Relaxed structures: amorphous SiO2/HfO2 with an oxide layer of 50% Ce and 50% Yb

Each slab has the added oxide between SiO2 below and HfO2 above. Learned potentials melted, quenched and relaxed it. DFT then relaxed only its middle, for up to 12 steps.

A slab (Ce4Hf24O110Si24Yb4), relaxed in r2SCAN:
166
Lattice="10.5 0 0 0 10.5 0 0 0 30" pbc="T T F"
O 9.98 6.447 5.491
O 8.835 9.25 5.512
O 1.002 4.284 5.838
O 8.344 1.584 5.919
Si 9.176 7.733 6.13
O 8.813 4.104 6.233
O 4.013 0.08 6.293
O 3.7 4.014 6.255
Si 10.143 5.045 6.332
O 7.734 7.048 6.322
O 5.351 8.254 6.286
Si 8.335 0.041 6.441
O 2.123 1.965 6.358
O 6.27 3.27 6.503
Si 2.203 3.553 6.663
O 1.362 9.98 6.717
Si 7.845 2.907 6.754
O 6.756 10.362 6.78
Si 2.582 0.539 6.945
O 5.545 5.747 6.873
Si 5.262 9.753 6.909
Si 6.294 7.138 7.003
Si 5.084 4.227 7.071
O 10.095 8.07 7.426
O 9.394 0.018 7.696
Si 0.196 9.522 7.782
O 10.331 5.324 7.934
O 1.98 3.914 8.251
O 7.871 2.614 8.369
O 2.798 0.661 8.545
O 4.989 9.603 8.496
O 4.756 4.007 8.641
O 6.611 7.559 8.55
Si 0.583 4.335 8.981
O 10.26 2.956 9.153
O 0.914 9.46 9.231
Si 6.071 8.778 9.5
Si 8.751 2.709 9.708
Si 2.094 10.44 9.82
O 7.41 9.629 9.98
Si 4.403 4.264 10.179
O 0.791 5.028 10.377
O 8.554 1.4 10.601
O 8.32 4.043 10.552
O 3.374 5.429 10.675
O 5.35 8.119 10.732
O 1.787 1.264 10.803
O 5.781 4.844 10.795
O 2.962 9.549 10.847
O 3.876 2.875 10.873
O 1.656 7.32 11.235
Si 8.063 10.48 11.223
Si 1.872 5.739 11.32
Si 7.146 4.37 11.612
Si 2.946 1.894 11.708
Si 2.356 8.557 12.025
O 9.335 9.948 12.082
Yb 5.271 6.759 12.234
O 6.834 0.079 12.285
O 6.808 3.114 12.54
O 7.199 5.622 12.663
O 1.671 5.108 12.768
O 1.268 9.409 12.829
O 3.501 7.926 12.975
O 3.134 1.625 13.204
Si 10.244 9.555 13.424
O 4.646 5.087 13.616
O 6.139 8.242 13.586
Si 6.484 9.849 13.68
O 9.728 8.187 14.041
Hf 6.517 4.125 14.283
O 5.346 0.214 14.457
O 10.425 0.296 14.516
Hf 0.766 4.532 14.451
O 9.317 5.13 14.486
O 7.699 9.826 14.773
O 2.574 3.689 14.975
Si 3.881 4.64 15.002
Yb 7.987 7.487 14.983
O 10.481 2.844 15.23
Ce 4.13 8.374 15.236
Yb 3.656 1.448 15.383
O 7.598 2.902 15.394
O 4.96 3.467 15.471
O 6.899 5.576 15.582
O 3.018 9.904 15.611
Si 0.05 1.312 15.781
O 3.766 6.042 15.852
Yb 7.121 0.975 15.984
O 0.958 5.61 16.039
O 5.868 7.909 16.324
Ce 8.879 4.59 16.469
O 1.428 1.213 16.696
O 9.223 1.082 16.779
O 8.859 6.8 16.796
O 5.235 1.023 16.946
Ce 5.526 6.207 17.704
Ce 1.843 6.144 17.929
O 3.598 4.821 18.118
O 7.487 5.12 18.284
O 3.664 7.617 18.274
O 10.29 5.205 18.392
O 7.134 2.587 18.488
O 0.044 2.71 18.528
O 0.175 7.784 18.57
O 3.549 2.159 18.725
O 7.075 7.654 18.695
Hf 1.648 1.372 18.789
Hf 8.888 1.483 18.809
Hf 8.901 6.718 18.841
O 7.404 0.096 18.943
Hf 5.485 1.329 18.865
O 10.333 0.287 19.437
O 2.196 10.055 19.452
O 5.086 10.12 19.791
Hf 3.627 3.892 19.931
O 5.378 5.021 19.89
Hf 7.122 4.049 20.046
O 1.87 5.003 19.972
Hf 3.635 8.687 19.983
Hf 0.071 4.053 20.088
Hf 0.377 8.995 20.08
Hf 6.891 8.99 20.086
O 8.825 5.246 20.413
O 1.741 2.522 20.517
O 5.419 2.578 20.53
O 8.836 2.607 20.526
O 8.893 8.178 20.468
O 1.92 7.778 20.615
O 5.344 7.775 20.631
O 0.106 3.775 22.182
O 3.605 3.774 22.186
O 7.109 3.778 22.188
O 0.111 9.024 22.195
O 3.62 9.027 22.193
O 7.116 9.029 22.198
O 0.111 1.25 22.377
O 3.611 1.251 22.383
O 7.112 1.255 22.389
O 0.111 6.503 22.381
O 3.611 6.504 22.38
O 7.111 6.505 22.388
Hf 1.86 2.369 22.667
Hf 5.36 2.369 22.674
Hf 8.863 2.37 22.67
Hf 1.862 7.62 22.675
Hf 5.363 7.621 22.68
Hf 8.863 7.623 22.68
Hf 0.109 5.033 23.765
Hf 3.607 5.034 23.767
Hf 7.11 5.035 23.772
Hf 0.113 10.288 23.773
Hf 3.612 10.286 23.774
Hf 7.113 10.287 23.779
O 1.858 3.744 24.136
O 5.358 3.744 24.141
O 8.86 3.745 24.139
O 1.865 8.995 24.144
O 5.363 8.997 24.149
O 1.859 0.937 24.198
O 5.359 0.937 24.203
O 8.866 0.938 24.2
O 1.86 6.184 24.196
O 5.357 6.183 24.203
O 8.862 6.185 24.2
O 8.863 8.996 24.152

A slab (Ce4Hf24O110Si24Yb4), relaxed in r2SCAN:
166
Lattice="10.5 0 0 0 10.5 0 0 0 29" pbc="T T F"
O 6.786 10.088 5.055
O 4.285 0.281 5.248
O 1.712 0.873 5.183
O 9.535 0.22 5.26
O 4.627 8.132 5.314
O 7.779 2.079 5.614
O 3.583 2.873 5.607
O 4.343 5.45 5.562
O 2.183 6.984 5.63
Si 5.308 9.598 5.666
Si 8.001 0.454 5.793
Si 3.167 1.306 5.816
O 9.868 6.897 5.939
Si 0.483 0.132 5.995
Si 3.774 6.914 6.026
O 8.024 4.979 6.206
O 0.832 9.074 6.268
Si 4.42 4.039 6.39
Si 0.841 7.464 6.417
Si 7.532 3.424 6.538
O 5.934 3.531 6.596
Si 8.569 6.41 6.829
O 7.524 7.674 7.07
O 5.565 9.463 7.262
O 7.997 10.326 7.322
O 0.487 0.898 7.442
O 3.092 1.121 7.421
O 3.866 6.94 7.67
Si 7.041 9.083 7.824
O 8.294 2.97 7.889
O 3.903 4.361 7.904
O 1.005 6.893 7.941
O 9.058 6.115 8.339
Si 1.804 0.98 8.386
Si 3.947 5.738 8.777
Si 10.267 7.027 9.012
O 1.7 2.484 9.084
O 9.822 8.581 9.18
Si 8.297 2.091 9.323
O 9.092 0.638 9.398
O 7.309 9.056 9.396
O 1.943 10.402 9.564
O 2.828 5.049 9.818
O 5.007 6.52 9.767
Si 8.769 9.631 9.884
O 6.88 1.798 10.036
O 4.721 9.381 10.037
Si 2.568 3.444 10.13
O 9.404 2.971 10.192
O 0.344 6.641 10.52
O 3.835 2.591 10.58
Si 4.529 7.896 10.58
O 2.914 7.584 10.728
Yb 5.046 0.816 10.819
Si 1.694 10.459 11.186
Si 0.039 2.594 11.283
O 1.3 3.636 11.26
Si 1.477 7.528 11.397
O 0.472 1.041 11.451
O 8.703 9.593 11.487
O 0.991 9.052 11.588
O 3.022 0.285 12.012
O 5.197 7.806 12.066
O 9.798 2.944 12.7
O 5.877 10.412 12.734
Ce 10.201 5.203 12.762
O 1.45 6.799 12.855
Ce 8.705 0.491 13.07
O 8.633 6.538 13.211
Si 5.498 8.897 13.241
O 2.705 2.667 14.096
O 6.681 8.218 14.136
O 9.127 9.042 14.098
O 4.117 8.937 14.153
O 1.084 0.076 14.348
Yb 3.157 0.497 14.265
Si 8.211 7.697 14.294
O 3.648 5.304 14.383
Yb 2.852 7.188 14.511
O 10.483 4.741 14.681
O 9.168 1.188 14.793
Si 3.505 3.82 14.97
O 4.99 3.143 15.23
Ce 0.738 2.406 15.472
O 8.604 7.192 15.776
Ce 0.015 9.503 15.887
O 1.639 7.918 16.068
O 2.665 0.895 16.284
O 2.483 3.944 16.251
O 6.64 1.368 16.433
Si 6.119 2.899 16.373
O 7.306 4.063 16.439
Yb 9.334 5.265 16.455
O 0.226 0.94 16.893
O 0.065 3.551 17.225
O 5.391 3.149 17.843
O 0.509 6.08 17.889
O 8.533 9.484 18
O 3.109 6.047 18.081
O 0.687 9.361 18.064
O 3.199 9.384 18.15
O 6 9.383 18.085
Hf 2.012 0.59 18.156
Hf 7.188 0.607 18.236
Hf 1.855 4.386 18.188
O 5.919 6.091 18.18
O 8.396 5.962 18.255
Hf 1.888 7.708 18.333
O 8.086 2.509 18.44
O 2.642 2.514 18.451
Hf 7.071 7.743 18.547
Hf 7.009 4.352 18.616
O 0.371 0.911 19.534
O 5.61 0.935 19.469
Hf 9.675 2.54 19.646
Hf 4.319 2.585 19.613
Hf 4.554 9.546 19.61
Hf 9.804 9.557 19.62
O 0.396 4.208 19.715
Hf 4.464 6.043 19.65
Hf 9.849 6.01 19.687
O 0.445 7.727 19.853
O 5.603 4.263 20.03
O 3.097 4.382 20.033
O 5.674 7.792 19.985
O 8.385 0.625 20.074
O 3.181 0.683 20.059
O 3.138 7.731 20.064
O 8.407 7.811 20.073
O 8.401 4.328 20.156
O 4.279 2.525 21.736
O 9.53 2.521 21.732
O 4.279 6.024 21.734
O 9.528 6.02 21.733
O 4.279 9.522 21.735
O 9.528 9.52 21.733
O 1.75 2.521 21.931
O 7.001 2.521 21.93
O 1.751 6.023 21.93
O 7 6.021 21.928
O 1.751 9.523 21.93
O 6.999 9.521 21.928
Hf 2.863 0.772 22.219
Hf 8.113 0.771 22.215
Hf 2.863 4.274 22.219
Hf 8.114 4.271 22.215
Hf 2.865 7.773 22.218
Hf 8.113 7.772 22.215
Hf 0.276 2.521 23.319
Hf 5.528 2.521 23.32
Hf 0.276 6.02 23.318
Hf 5.527 6.02 23.319
Hf 0.277 9.52 23.319
Hf 5.527 9.52 23.32
O 1.421 0.77 23.742
O 4.229 0.774 23.693
O 6.672 0.771 23.741
O 9.479 0.774 23.69
O 1.42 4.271 23.741
O 4.229 4.278 23.694
O 6.672 4.27 23.741
O 9.479 4.273 23.691
O 1.421 7.771 23.742
O 4.23 7.774 23.694
O 6.673 7.77 23.738
O 9.479 7.772 23.69

A slab (Ce4Hf24O110Si24Yb4), relaxed in r2SCAN:
166
Lattice="10.5 0 0 0 10.5 0 0 0 29" pbc="T T F"
O 10.209 9.089 5.214
O 7.659 10.104 5.205
O 9.969 1.146 5.302
O 5.818 1.536 5.319
O 5.078 9.391 5.279
O 4.571 6.675 5.395
O 2.568 8.235 5.415
O 1.618 2.688 5.565
Si 9.177 10.267 5.735
Si 6.171 0 5.78
O 4.926 4.071 5.766
O 2.42 5.132 5.806
Si 4.148 8.184 5.869
Si 1.2 8.951 5.929
O 1.77 10.483 5.94
O 7.561 3.459 5.954
Si 0.911 1.338 6.071
Si 6.017 2.934 6.159
Si 4.015 5.354 6.184
Si 1.333 4.062 6.399
O 10.188 4.301 6.406
Si 8.727 3.839 7.043
O 0.701 8.116 7.233
O 6.209 0.022 7.41
O 9.097 10.41 7.375
O 4.386 8.223 7.491
O 0.667 1.459 7.67
O 5.759 2.565 7.729
O 4.184 5.686 7.792
O 1.819 3.884 7.921
O 8.077 5.046 7.904
O 8.884 2.545 8.017
Si 9.695 1.157 8.261
Si 5.887 1.155 8.52
Si 4.749 7.035 8.552
O 6.361 6.863 8.762
Si 0.97 7.788 8.767
O 4.316 0.876 8.943
O 1.27 6.186 8.998
O 2.19 8.78 9.13
Si 7.426 5.723 9.199
Si 1.632 4.63 9.378
O 6.76 1.135 9.877
O 9.987 1.1 9.856
O 10.32 8.15 9.86
O 0.454 3.658 9.965
O 4.171 7.417 10.017
O 6.841 4.527 10.131
O 8.488 6.475 10.086
O 2.088 1.538 10.328
Si 3.558 0.915 10.363
Si 0.581 2.137 10.533
O 2.798 4.635 10.535
Si 3.044 8.504 10.462
Si 9.561 7.242 10.977
O 3.617 9.909 10.998
Si 6.172 1.29 11.404
O 4.586 1.685 11.371
O 2.062 7.922 11.59
Si 6.59 4.27 11.697
O 10.367 6.104 11.845
O 5.045 4.567 11.959
O 0.261 2.304 12.09
O 6.842 2.637 12.062
Si 3.423 4.596 12.079
O 8.843 7.989 12.237
O 6.363 10.439 12.256
O 7.563 4.891 12.831
O 3.174 5.989 12.905
O 2.921 3.416 13.025
O 10.062 10.401 12.989
Si 2.484 7.444 13.077
Si 10.389 1.412 13.366
Yb 8.211 9.608 13.529
O 3.515 8.535 13.671
Ce 9.478 6.262 13.776
O 6.253 8.275 13.881
Hf 5.037 9.837 13.91
O 9.047 2.005 14.11
O 1.234 7.174 14.099
Ce 7.2 3.17 14.524
O 6.588 0.769 14.576
O 1.002 1.623 14.565
Yb 3.008 2.528 14.915
O 3.824 0.51 15.024
O 9.002 4.497 15.112
O 8.365 7.711 15.055
O 6.226 5.444 15.418
O 5.174 3.088 15.487
Hf 6.295 7.38 15.646
O 8.788 10.073 15.657
Yb 2.033 6.274 15.929
O 5.518 9.374 16.056
Yb 10.187 1.425 16.238
O 2.892 4.339 16.186
O 10.303 6.531 16.422
O 4.201 6.803 16.421
Hf 7.114 0.465 16.468
O 8.161 2.168 16.605
Hf 4.883 4.657 16.764
Hf 3.928 0.028 16.993
Hf 9.205 8.4 16.979
O 2.666 1.584 17.142
Ce 9.093 4.602 17.215
O 7.585 7.011 17.388
O 2.603 9.07 17.374
O 10.466 10.204 17.44
O 0.345 3.105 17.573
O 6.691 4.098 17.706
O 5.637 0.991 17.873
O 7.715 9.614 17.908
O 2.048 6.362 18.001
Hf 3.636 7.553 18.388
Hf 2.156 2.937 18.643
O 4.226 3.42 18.606
O 5.126 6.211 18.688
O 10.233 8.068 18.785
O 4.659 9.267 18.803
O 9.362 5.571 19.051
Ce 1.075 9.823 19.131
Hf 6.987 6.304 19.249
Hf 6.061 2.919 19.287
Hf 6.41 9.917 19.417
Hf 0.704 6.327 19.487
O 2.007 1.285 19.778
O 1.766 4.581 19.845
O 7.103 1.247 19.93
O 2.176 7.966 19.92
O 7.126 4.471 20.032
O 7.205 8.132 19.98
O 0.715 2.874 21.56
O 5.966 2.877 21.564
O 0.72 6.377 21.562
O 5.969 6.375 21.563
O 0.718 9.879 21.563
O 5.969 9.878 21.564
O 3.244 2.876 21.762
O 8.494 2.875 21.759
O 3.247 6.374 21.761
O 8.497 6.376 21.757
O 3.247 9.876 21.76
O 8.495 9.876 21.767
Hf 2.133 1.125 22.045
Hf 7.383 1.125 22.049
Hf 2.133 4.626 22.047
Hf 7.383 4.625 22.046
Hf 2.135 8.125 22.046
Hf 7.384 8.125 22.048
Hf 9.97 2.874 23.147
Hf 4.721 6.374 23.15
Hf 9.969 6.374 23.148
Hf 4.72 9.876 23.149
Hf 4.718 2.875 23.151
Hf 9.973 9.874 23.151
O 0.768 1.126 23.52
O 6.017 1.127 23.522
O 0.765 4.625 23.517
O 6.016 4.624 23.52
O 0.767 8.127 23.519
O 6.017 8.124 23.52
O 3.575 1.126 23.573
O 8.827 1.127 23.575
O 3.574 4.626 23.575
O 8.825 4.625 23.57
O 3.577 8.126 23.572
O 8.826 8.123 23.574

A slab (Ce4Hf24O110Si24Yb4), relaxed in r2SCAN:
166
Lattice="10.5 0 0 0 10.5 0 0 0 30" pbc="T T F"
O 7.376 3.233 5.29
O 6.539 0.26 5.698
Si 7.037 1.801 6.075
O 9.09 5.178 6.191
O 6.461 5.6 6.244
Si 7.638 4.477 6.331
O 8.537 1.467 6.603
O 4.227 7.091 6.704
O 10.352 9.984 6.66
O 5.668 2.308 6.815
O 6.605 8.215 6.763
O 0.634 2.072 6.884
O 10.481 7.232 6.919
Si 6.073 9.755 6.915
Si 5.798 6.813 7.073
O 4.453 9.65 7.052
Si 9.944 0.983 7.19
O 2.06 8.692 7.185
O 3.15 3.108 7.28
O 0.946 4.693 7.292
Si 10.15 5.696 7.316
Si 0.469 8.68 7.436
Si 3.575 8.362 7.522
Si 1.544 3.213 7.621
O 7.687 3.846 7.829
Si 4.573 2.698 7.941
O 6.627 10.364 8.331
O 5.784 6.479 8.681
O 9.738 0.863 8.79
O 9.519 5.755 8.809
O 4.537 1.378 8.897
O 5.279 3.87 8.856
O 0.088 8.867 9.018
O 3.736 7.984 9.111
O 1.504 2.949 9.209
Si 6.876 3.673 9.214
Si 5.978 0.838 9.462
O 6.982 2.122 9.691
Si 10.449 10.305 9.802
Si 4.786 6.982 9.861
O 1.432 0.425 10.11
O 7.447 4.795 10.245
Si 8.995 5.419 10.312
Si 1.844 1.955 10.452
O 3.952 5.784 10.62
O 5.696 0 10.803
O 9.995 4.354 10.93
O 3.323 1.958 11.044
O 5.623 7.591 11.108
O 9.632 10.206 11.169
O 8.861 6.599 11.405
O 1.011 2.568 11.708
O 1.689 5.371 11.89
Si 0.638 4.13 12.034
Si 3.07 6.238 11.986
O 2.974 7.864 12.005
O 5.263 3.264 12.107
Ce 4.646 9.342 12.192
Yb 5.995 5.139 12.266
Si 4.005 2.37 12.483
O 7.753 3.994 12.837
Si 9.882 9.939 12.767
Si 9.085 7.139 12.93
O 10.154 8.331 12.886
O 4.185 0.867 13.213
O 4.039 5.82 13.216
O 0.559 0.269 13.404
O 7.573 7.685 13.376
O 3.023 3.111 13.514
O 8.45 10.199 13.509
O 0.25 3.914 13.575
O 5.921 9.653 14.039
Yb 1.331 2.013 14.173
O 9.439 6.175 14.173
Si 7.452 9.151 14.244
Si 7.278 3.708 14.312
O 6.223 5.005 14.541
O 6.473 2.438 14.94
Hf 10.455 4.759 15.42
Yb 4.094 5.429 15.374
O 8.38 4.037 15.523
Ce 4.804 0.821 15.553
Yb 7.621 6.58 15.644
O 5.446 7.157 15.721
O 7.849 8.7 15.714
O 2.77 1.567 15.841
O 1.962 4.887 15.8
O 0.445 2.868 16.037
O 4.414 9.43 16.496
O 4.28 3.715 16.75
O 9.836 5.914 16.945
Hf 2.273 3.175 16.983
Si 4.765 7.916 16.988
Ce 6.78 3.494 17.2
O 6.104 1.474 17.304
O 6.781 5.594 17.325
O 3.474 6.879 17.256
O 5.595 7.803 18.413
O 1.449 2.222 18.586
O 8.412 2.131 18.661
O 1.593 4.679 18.666
Ce 10.293 0.792 18.782
O 1.285 9.888 18.76
O 8.334 4.677 18.95
Hf 10.144 5.861 18.912
O 8.323 9.984 18.868
O 5.04 10.356 19.05
Hf 6.746 0.75 19.098
Hf 3.025 6.118 19.11
O 4.912 5.13 19.159
Hf 6.768 6.202 19.344
O 8.722 7.181 19.411
O 1.11 7.112 19.496
O 6.453 2.495 20.128
O 3.412 7.7 20.194
O 3.316 2.487 20.392
Hf 1.526 3.352 20.374
Hf 8.498 3.38 20.425
Hf 1.642 8.899 20.412
Hf 4.95 8.984 20.392
Hf 8.339 8.827 20.493
O 10.242 2.237 20.558
Hf 4.836 3.661 20.553
O 6.595 7.69 20.704
O 10.206 4.785 20.76
O 3.05 4.953 20.918
O 10.205 9.748 20.865
O 6.77 4.886 20.966
O 3.198 10.031 21.012
O 6.798 10.214 20.952
O 1.458 3.672 22.571
O 4.952 3.673 22.57
O 8.455 3.678 22.565
O 1.453 8.924 22.568
O 4.961 8.925 22.566
O 8.452 8.925 22.568
O 1.454 0.948 22.768
O 4.958 0.949 22.761
O 8.456 0.953 22.752
O 1.458 6.198 22.763
O 4.955 6.2 22.759
O 8.455 6.201 22.761
Hf 6.707 10.333 23.05
Hf 3.206 5.083 23.055
Hf 6.704 5.085 23.05
Hf 10.205 5.087 23.051
Hf 3.205 10.336 23.051
Hf 10.203 10.336 23.051
Hf 8.455 2.42 24.147
Hf 1.455 2.421 24.155
Hf 4.957 2.418 24.152
Hf 1.456 7.67 24.151
Hf 4.957 7.67 24.15
Hf 8.454 7.67 24.152
O 3.205 3.711 24.529
O 6.704 3.71 24.521
O 10.204 3.713 24.522
O 3.205 8.963 24.52
O 6.705 8.962 24.526
O 10.2 8.963 24.523
O 3.207 1.27 24.578
O 6.71 1.269 24.575
O 10.2 1.272 24.578
O 3.207 6.522 24.578
O 6.704 6.519 24.578
O 10.205 6.521 24.577

A slab (Ce4Hf24O110Si24Yb4), relaxed in r2SCAN:
166
Lattice="10.5 0 0 0 10.5 0 0 0 29" pbc="T T F"
O 6.931 1.698 5.029
O 6.355 4.455 5.258
O 7.755 9.486 5.253
O 8.863 3.273 5.378
O 6.727 7.056 5.528
O 9.401 7.14 5.616
Si 7.271 3.165 5.673
Si 6.895 0.259 5.83
O 5.298 10.439 5.832
O 0.881 2.665 5.866
O 4.234 6.1 5.943
Si 8.002 7.991 5.915
Si 5.842 5.8 6.074
O 1.516 6.285 6.081
O 3.029 1.208 6.45
Si 10.006 3.238 6.515
O 3.01 3.944 6.473
Si 10.464 6.344 6.622
Si 2.876 5.554 6.666
Si 2.219 2.569 6.785
Si 4.367 0.51 7.036
O 10.113 4.796 6.961
O 7.133 3.147 7.285
O 7.339 0.576 7.389
O 8.03 8.326 7.499
O 6.109 5.636 7.661
O 9.803 2.257 7.833
O 5.075 1.674 7.938
O 10.271 7.116 8.046
O 4.183 9.731 7.998
Si 6.678 1.872 8.156
O 2.779 5.827 8.266
O 1.797 2.549 8.364
Si 8.895 7.682 8.704
Si 2.426 4.182 9.06
Si 6.324 6.339 9.097
O 5.466 7.701 9.113
Si 9.129 2.125 9.33
O 7.901 6.582 9.352
Si 4.809 9.147 9.368
O 7.494 2.147 9.487
O 3.825 3.877 9.818
O 9.479 8.649 9.831
O 9.533 0.692 9.904
O 5.952 10.179 9.939
O 1.353 4.432 10.217
O 9.591 3.311 10.319
O 5.895 5.37 10.343
O 3.651 9.032 10.49
Si 9.356 9.885 10.832
Si 4.489 4.786 11.003
Si 0.372 3.638 11.221
O 3.488 5.96 11.52
Si 6.481 10.385 11.481
O 7.938 9.668 11.603
O 6.801 1.387 11.905
O 0.912 2.224 11.892
O 0.081 10.075 11.891
Si 3.698 9.461 12.057
O 8.822 6.538 12.207
O 2.662 0.199 12.254
O 4.995 4.02 12.324
O 5.235 9.883 12.402
Si 1.131 0.681 12.467
O 0.187 4.616 12.513
Yb 7.082 5.404 12.647
O 5.582 6.91 12.729
O 8.054 3.465 12.871
Si 4.014 6.745 12.899
O 3.265 8.213 13.004
Si 9.934 6.018 13.204
Si 7.331 2.113 13.256
O 0.628 6.899 13.786
O 0.861 0.793 14.059
O 5.933 2.322 14.131
O 3.505 5.88 14.23
O 8.21 1.147 14.283
O 2.652 2.958 14.407
Hf 4.58 3.907 14.382
O 9.13 5.338 14.477
Ce 0.383 3.312 14.576
O 6.179 5.06 14.642
Yb 1.815 6.721 15.458
Ce 9.869 10.196 15.557
O 4.615 0.248 15.694
Ce 2.865 1.276 15.928
O 0.976 4.793 15.912
Yb 7.718 5.146 16.043
Ce 6.491 1.276 16.067
O 0.918 8.726 16.079
O 0.71 2.04 16.218
O 4.601 3.007 16.227
O 7.996 9.577 16.233
O 7.817 3.097 16.356
O 10.037 10.321 17.73
O 9.194 5.05 17.773
O 2.881 4.815 17.904
O 6.259 4.805 17.91
O 2.708 7.523 17.858
O 2.757 10.097 17.873
O 2.797 2.237 17.975
Yb 0.943 3.635 17.97
O 6.178 7.582 17.982
O 6.061 10.089 17.968
O 9.636 7.75 18.065
O 6.22 2.212 18.157
Hf 0.987 8.836 18.246
Hf 7.843 8.836 18.196
O 9.621 2.453 18.28
Hf 4.469 3.616 18.294
Hf 4.42 8.862 18.382
Hf 7.93 3.51 18.502
Hf 9.81 0.967 19.547
O 0.845 5.139 19.487
Hf 2.668 6.138 19.457
Hf 6.207 6.166 19.529
Hf 9.613 6.215 19.461
O 8.035 10.297 19.536
Hf 2.671 0.947 19.568
Hf 6.184 0.854 19.626
O 0.991 10.243 19.742
O 4.489 5.06 19.773
O 4.402 10.242 19.839
O 7.905 5.022 19.912
O 1.003 7.58 19.912
O 4.404 7.576 19.933
O 7.875 7.571 19.941
O 1.031 2.263 19.977
O 4.435 2.304 19.966
O 7.869 2.22 20.084
O 2.688 1.142 21.644
O 6.19 1.142 21.644
O 9.686 1.136 21.641
O 2.682 6.391 21.642
O 6.188 6.393 21.639
O 9.691 6.386 21.64
O 2.688 3.667 21.833
O 6.188 3.668 21.83
O 9.688 3.662 21.836
O 2.688 8.917 21.834
O 6.188 8.919 21.831
O 9.689 8.913 21.833
Hf 0.938 2.548 22.125
Hf 7.937 2.549 22.126
Hf 4.438 2.551 22.125
Hf 0.937 7.797 22.126
Hf 4.436 7.803 22.123
Hf 7.937 7.8 22.121
Hf 2.687 5.135 23.224
Hf 6.188 5.136 23.221
Hf 9.688 5.134 23.224
Hf 2.688 10.384 23.226
Hf 6.189 10.385 23.224
Hf 9.688 10.382 23.224
O 0.936 1.174 23.596
O 4.438 1.176 23.596
O 7.938 1.176 23.6
O 0.935 6.424 23.601
O 4.436 6.426 23.592
O 7.937 6.427 23.592
O 7.937 9.234 23.648
O 0.939 3.983 23.651
O 4.438 3.986 23.651
O 7.935 3.986 23.651
O 0.938 9.233 23.652
O 4.439 9.234 23.652
